Relaxed structures: P-3m1 NiTe2(0001) on P21/m MoTe2(001)

10 cells of NiTe2(0001) on 6 of MoTe2(001), with [1-100] along [010]; the film is strained by +4.9% and −1.3% in the plane and −2.1% along its normal. The learned potential PET-MAD placed the film on the substrate, for up to three pairs of terminations. DFT then relaxed up to 6 Å on each side of the interface, with the rest of the substrate held and the rest of the film rigid, and the same atoms of each slab alone.

The interface (24 Mo, 30 Ni and 108 Te atoms), relaxed in r2SCAN+rVV10:
162
Lattice="6.9945 0 0 0 18.9923 0 0 0 40.32" pbc="T T F"
Te 0.879 5.041 6.639
Te 4.376 5.041 6.639
Te 0.879 11.372 6.639
Te 4.376 11.372 6.639
Te 0.879 17.703 6.639
Te 4.376 17.703 6.639
Te 2.625 1.897 7.209
Te 6.122 1.897 7.209
Te 2.625 8.228 7.209
Te 6.122 8.228 7.209
Te 2.625 14.559 7.209
Te 6.122 14.559 7.209
Mo 2.627 4.376 8.59
Mo 6.124 4.376 8.59
Mo 2.627 10.707 8.59
Mo 6.124 10.707 8.59
Mo 2.627 17.038 8.59
Mo 6.124 17.038 8.59
Mo 0.874 0.332 8.79
Mo 4.371 0.332 8.79
Mo 0.874 6.663 8.79
Mo 4.371 6.663 8.79
Mo 0.874 12.994 8.79
Mo 4.371 12.994 8.79
Te 0.876 2.803 10.139
Te 4.373 2.803 10.139
Te 0.876 9.134 10.139
Te 4.373 9.134 10.139
Te 0.876 15.465 10.139
Te 4.373 15.465 10.139
Te 2.623 5.999 10.739
Te 6.12 5.999 10.739
Te 2.623 12.33 10.739
Te 6.12 12.33 10.739
Te 2.623 18.66 10.739
Te 6.12 18.66 10.739
Te 2.603 3.271 13.61
Te 6.1 3.274 13.62
Te 2.603 9.605 13.618
Te 6.101 9.6 13.613
Te 2.603 15.93 13.618
Te 6.1 15.936 13.616
Te 0.849 0.074 14.224
Te 4.356 0.076 14.224
Te 0.858 6.407 14.221
Te 4.348 6.406 14.223
Te 0.857 12.738 14.226
Te 4.35 12.736 14.224
Mo 0.863 3.919 15.566
Mo 4.343 3.919 15.565
Mo 0.847 10.25 15.566
Mo 4.36 10.247 15.567
Mo 0.855 16.578 15.567
Mo 4.35 16.581 15.568
Mo 2.6 1.625 15.74
Mo 2.6 7.966 15.749
Mo 6.101 7.961 15.747
Mo 6.096 14.29 15.743
Mo 6.1 1.643 15.756
Mo 2.606 14.299 15.757
Te 2.602 5.489 17.11
Te 6.1 5.48 17.095
Te 2.606 11.811 17.084
Te 6.099 11.817 17.119
Te 2.601 18.145 17.114
Te 6.102 18.148 17.09
Te 0.86 2.268 17.692
Te 4.338 2.267 17.689
Te 0.847 8.6 17.69
Te 4.354 8.593 17.691
Te 0.847 14.924 17.691
Te 4.355 14.933 17.694
Te 2.64 0.53 20.734
Te 2.642 4.323 20.713
Te 6.132 6.241 20.714
Te 6.135 10.037 20.736
Te 2.627 11.931 20.714
Te 6.129 17.616 20.709
Te 6.105 2.44 20.8
Te 2.614 8.111 20.798
Te 6.128 13.804 20.768
Te 2.619 15.747 20.772
Ni 0.348 0.525 21.99
Ni 3.832 2.431 22.023
Ni 0.351 4.342 21.984
Ni 3.848 6.215 21.998
Ni 0.337 8.135 22.017
Ni 3.843 10.029 21.988
Ni 0.349 11.921 22.007
Ni 3.84 13.831 22
Ni 0.339 15.72 22.008
Ni 3.847 17.634 21.996
Te 1.556 2.436 23.25
Te 5.054 0.524 23.277
Te 5.054 4.333 23.276
Te 1.553 6.229 23.267
Te 5.055 8.121 23.258
Te 1.559 10.039 23.279
Te 5.045 11.926 23.26
Te 1.56 13.813 23.275
Te 5.056 15.74 23.263
Te 1.55 17.623 23.263
Te 2.876 0.537 25.987
Te 6.374 2.436 25.987
Te 2.876 4.335 25.987
Te 6.374 6.234 25.987
Te 2.876 8.134 25.987
Te 6.374 10.033 25.987
Te 2.876 11.932 25.987
Te 6.374 13.831 25.987
Te 2.876 15.731 25.987
Te 6.374 17.63 25.987
Ni 0.57 0.538 27.26
Ni 4.067 2.437 27.26
Ni 0.57 4.336 27.26
Ni 4.067 6.236 27.26
Ni 0.57 8.135 27.26
Ni 4.067 10.034 27.26
Ni 0.57 11.933 27.26
Ni 4.067 13.832 27.26
Ni 0.57 15.732 27.26
Ni 4.067 17.631 27.26
Te 5.262 0.537 28.532
Te 1.765 2.437 28.532
Te 5.262 4.336 28.532
Te 1.765 6.235 28.532
Te 5.262 8.134 28.532
Te 1.765 10.034 28.532
Te 5.262 11.933 28.532
Te 1.765 13.832 28.532
Te 5.262 15.731 28.532
Te 1.765 17.631 28.532
Te 3.035 0.533 31.209
Te 6.532 2.432 31.209
Te 3.035 4.331 31.209
Te 6.532 6.231 31.209
Te 3.035 8.13 31.209
Te 6.532 10.029 31.209
Te 3.035 11.928 31.209
Te 6.532 13.828 31.209
Te 3.035 15.727 31.209
Te 6.532 17.626 31.209
Ni 0.745 0.532 32.459
Ni 4.242 2.432 32.459
Ni 0.745 4.331 32.459
Ni 4.242 6.23 32.459
Ni 0.745 8.129 32.459
Ni 4.242 10.029 32.459
Ni 0.745 11.928 32.459
Ni 4.242 13.827 32.459
Ni 0.745 15.726 32.459
Ni 4.242 17.625 32.459
Te 5.452 0.534 33.747
Te 1.955 2.433 33.747
Te 5.452 4.332 33.747
Te 1.955 6.232 33.747
Te 5.452 8.131 33.747
Te 1.955 10.03 33.747
Te 5.452 11.929 33.747
Te 1.955 13.829 33.747
Te 5.452 15.728 33.747
Te 1.955 17.627 33.747

The strained slab of P-3m1 NiTe2(0001) alone (30 Ni and 60 Te atoms), relaxed in r2SCAN+rVV10:
90
Lattice="6.9945 0 0 0 18.9923 0 0 0 26.88" pbc="T T F"
Te 4.342 1.58 6.935
Te 0.845 3.479 6.935
Te 4.342 5.378 6.935
Te 0.845 7.277 6.935
Te 4.342 9.177 6.935
Te 0.845 11.076 6.935
Te 4.342 12.975 6.935
Te 0.845 14.874 6.935
Te 4.342 16.773 6.935
Te 0.845 18.673 6.935
Ni 2.051 1.58 8.214
Ni 5.548 3.479 8.214
Ni 2.051 5.378 8.214
Ni 5.548 7.277 8.215
Ni 2.051 9.177 8.214
Ni 5.548 11.076 8.214
Ni 2.051 12.975 8.215
Ni 5.548 14.874 8.214
Ni 2.051 16.773 8.214
Ni 5.548 18.673 8.214
Te 6.758 1.58 9.467
Te 3.26 3.479 9.467
Te 6.758 5.378 9.467
Te 3.26 7.278 9.467
Te 6.758 9.177 9.467
Te 3.26 11.076 9.467
Te 6.758 12.975 9.467
Te 3.26 14.875 9.467
Te 6.758 16.774 9.467
Te 3.26 18.673 9.467
Te 4.565 1.585 12.172
Te 1.068 3.484 12.172
Te 4.565 5.383 12.172
Te 1.068 7.282 12.172
Te 4.565 9.182 12.172
Te 1.068 11.081 12.172
Te 4.565 12.98 12.172
Te 1.068 14.879 12.172
Te 4.565 16.779 12.172
Te 1.068 18.678 12.172
Ni 2.259 1.586 13.445
Ni 5.756 3.485 13.445
Ni 2.259 5.384 13.445
Ni 5.756 7.283 13.445
Ni 2.259 9.183 13.445
Ni 5.756 11.082 13.445
Ni 2.259 12.981 13.445
Ni 5.756 14.88 13.445
Ni 2.259 16.78 13.445
Ni 5.756 18.679 13.445
Te 6.951 1.585 14.717
Te 3.454 3.485 14.717
Te 6.951 5.384 14.717
Te 3.454 7.283 14.717
Te 6.951 9.182 14.717
Te 3.454 11.082 14.717
Te 6.951 12.981 14.717
Te 3.454 14.88 14.717
Te 6.951 16.779 14.717
Te 3.454 18.678 14.717
Te 4.724 1.581 17.394
Te 1.227 3.48 17.394
Te 4.724 5.379 17.394
Te 1.227 7.278 17.394
Te 4.724 9.178 17.394
Te 1.227 11.077 17.394
Te 4.724 12.976 17.394
Te 1.227 14.875 17.394
Te 4.724 16.775 17.394
Te 1.227 18.674 17.394
Ni 2.434 1.58 18.644
Ni 5.931 3.479 18.644
Ni 2.434 5.379 18.644
Ni 5.931 7.278 18.644
Ni 2.434 9.177 18.644
Ni 5.931 11.076 18.644
Ni 2.434 12.976 18.644
Ni 5.931 14.875 18.644
Ni 2.434 16.774 18.644
Ni 5.931 18.673 18.644
Te 0.147 1.582 19.933
Te 3.644 3.481 19.933
Te 0.147 5.38 19.933
Te 3.644 7.279 19.933
Te 0.147 9.179 19.933
Te 3.644 11.078 19.933
Te 0.147 12.977 19.933
Te 3.644 14.876 19.933
Te 0.147 16.776 19.933
Te 3.644 18.675 19.933

The interface (24 Mo, 30 Ni and 108 Te atoms), relaxed in r2SCAN+rVV10:
162
Lattice="6.9945 0 0 0 18.9923 0 0 0 40.32" pbc="T T F"
Te 2.623 3.628 6.634
Te 6.12 3.628 6.634
Te 2.623 9.959 6.634
Te 6.12 9.959 6.634
Te 2.623 16.29 6.634
Te 6.12 16.29 6.634
Te 0.874 0.441 7.206
Te 4.371 0.441 7.206
Te 0.874 6.771 7.206
Te 4.371 6.771 7.206
Te 0.874 13.102 7.206
Te 4.371 13.102 7.206
Mo 0.876 4.297 8.583
Mo 4.373 4.297 8.583
Mo 0.876 10.628 8.583
Mo 4.373 10.628 8.583
Mo 0.876 16.959 8.583
Mo 4.373 16.959 8.583
Mo 2.621 2.01 8.786
Mo 6.118 2.01 8.786
Mo 2.621 8.34 8.786
Mo 6.118 8.34 8.786
Mo 2.621 14.671 8.786
Mo 6.118 14.671 8.786
Te 2.616 5.863 10.133
Te 6.113 5.863 10.133
Te 2.616 12.194 10.133
Te 6.113 12.194 10.133
Te 2.616 18.525 10.133
Te 6.113 18.525 10.133
Te 0.874 2.672 10.735
Te 4.372 2.672 10.735
Te 0.874 9.003 10.735
Te 4.372 9.003 10.735
Te 0.874 15.334 10.735
Te 4.372 15.334 10.735
Te 0.849 6.237 13.63
Te 4.345 6.24 13.622
Te 0.849 12.568 13.624
Te 4.347 12.57 13.629
Te 0.85 18.902 13.624
Te 4.347 18.898 13.627
Te 2.6 3.13 14.224
Te 6.093 3.13 14.223
Te 2.593 9.463 14.224
Te 6.099 9.459 14.224
Te 2.602 15.789 14.225
Te 6.093 15.793 14.224
Mo 2.605 5.615 15.581
Mo 6.086 5.611 15.58
Mo 2.596 11.945 15.581
Mo 6.096 11.943 15.582
Mo 2.592 18.275 15.579
Mo 6.101 18.275 15.581
Mo 4.345 1.566 15.748
Mo 4.342 7.907 15.742
Mo 0.846 14.235 15.742
Mo 0.85 1.569 15.75
Mo 0.85 7.892 15.756
Mo 4.349 14.224 15.758
Te 0.848 4.049 17.099
Te 4.347 4.04 17.119
Te 0.851 10.374 17.102
Te 4.345 10.378 17.117
Te 0.848 16.705 17.125
Te 4.35 16.709 17.09
Te 2.593 0.939 17.694
Te 6.095 0.942 17.697
Te 2.603 7.272 17.698
Te 6.082 7.273 17.692
Te 2.588 13.608 17.695
Te 6.1 13.598 17.698
Te 0.875 3.466 20.718
Te 4.382 5.382 20.718
Te 4.379 9.172 20.732
Te 0.876 11.085 20.71
Te 4.367 16.77 20.716
Te 0.878 18.657 20.744
Te 4.357 1.598 20.795
Te 0.85 7.271 20.804
Te 4.356 12.951 20.78
Te 0.874 14.89 20.761
Ni 2.078 1.57 22.017
Ni 5.587 3.491 22.003
Ni 2.089 5.366 21.986
Ni 5.571 7.274 22.027
Ni 2.088 9.184 21.993
Ni 5.587 11.063 21.996
Ni 2.077 12.978 22.014
Ni 5.581 14.87 21.999
Ni 2.088 16.773 22.008
Ni 5.581 18.672 21.993
Te 6.796 1.587 23.263
Te 3.291 3.478 23.268
Te 6.794 5.373 23.281
Te 3.294 7.273 23.253
Te 6.793 9.182 23.279
Te 3.291 11.076 23.267
Te 6.793 12.96 23.262
Te 3.3 14.885 23.278
Te 6.785 16.773 23.261
Te 3.297 18.658 23.279
Te 4.611 1.58 25.989
Te 1.114 3.479 25.989
Te 4.611 5.378 25.989
Te 1.114 7.277 25.989
Te 4.611 9.177 25.989
Te 1.114 11.076 25.989
Te 4.611 12.975 25.989
Te 1.114 14.874 25.989
Te 4.611 16.773 25.989
Te 1.114 18.673 25.989
Ni 2.305 1.581 27.262
Ni 5.802 3.48 27.262
Ni 2.305 5.379 27.262
Ni 5.802 7.278 27.262
Ni 2.305 9.178 27.262
Ni 5.802 11.077 27.262
Ni 2.305 12.976 27.262
Ni 5.802 14.875 27.262
Ni 2.305 16.775 27.262
Ni 5.802 18.674 27.262
Te 0.002 1.58 28.534
Te 3.499 3.479 28.534
Te 0.002 5.379 28.534
Te 3.499 7.278 28.534
Te 0.002 9.177 28.534
Te 3.499 11.076 28.534
Te 0.002 12.976 28.534
Te 3.499 14.875 28.534
Te 0.002 16.774 28.534
Te 3.499 18.673 28.534
Te 4.77 1.576 31.211
Te 1.273 3.475 31.211
Te 4.77 5.374 31.211
Te 1.273 7.273 31.211
Te 4.77 9.173 31.211
Te 1.273 11.072 31.211
Te 4.77 12.971 31.211
Te 1.273 14.87 31.211
Te 4.77 16.77 31.211
Te 1.273 18.669 31.211
Ni 2.479 1.575 32.461
Ni 5.977 3.474 32.461
Ni 2.479 5.374 32.461
Ni 5.977 7.273 32.461
Ni 2.479 9.172 32.461
Ni 5.977 11.071 32.461
Ni 2.479 12.971 32.461
Ni 5.977 14.87 32.461
Ni 2.479 16.769 32.461
Ni 5.977 18.668 32.461
Te 0.193 1.577 33.749
Te 3.69 3.476 33.749
Te 0.193 5.375 33.749
Te 3.69 7.274 33.749
Te 0.193 9.174 33.749
Te 3.69 11.073 33.749
Te 0.193 12.972 33.749
Te 3.69 14.871 33.749
Te 0.193 16.771 33.749
Te 3.69 18.67 33.749
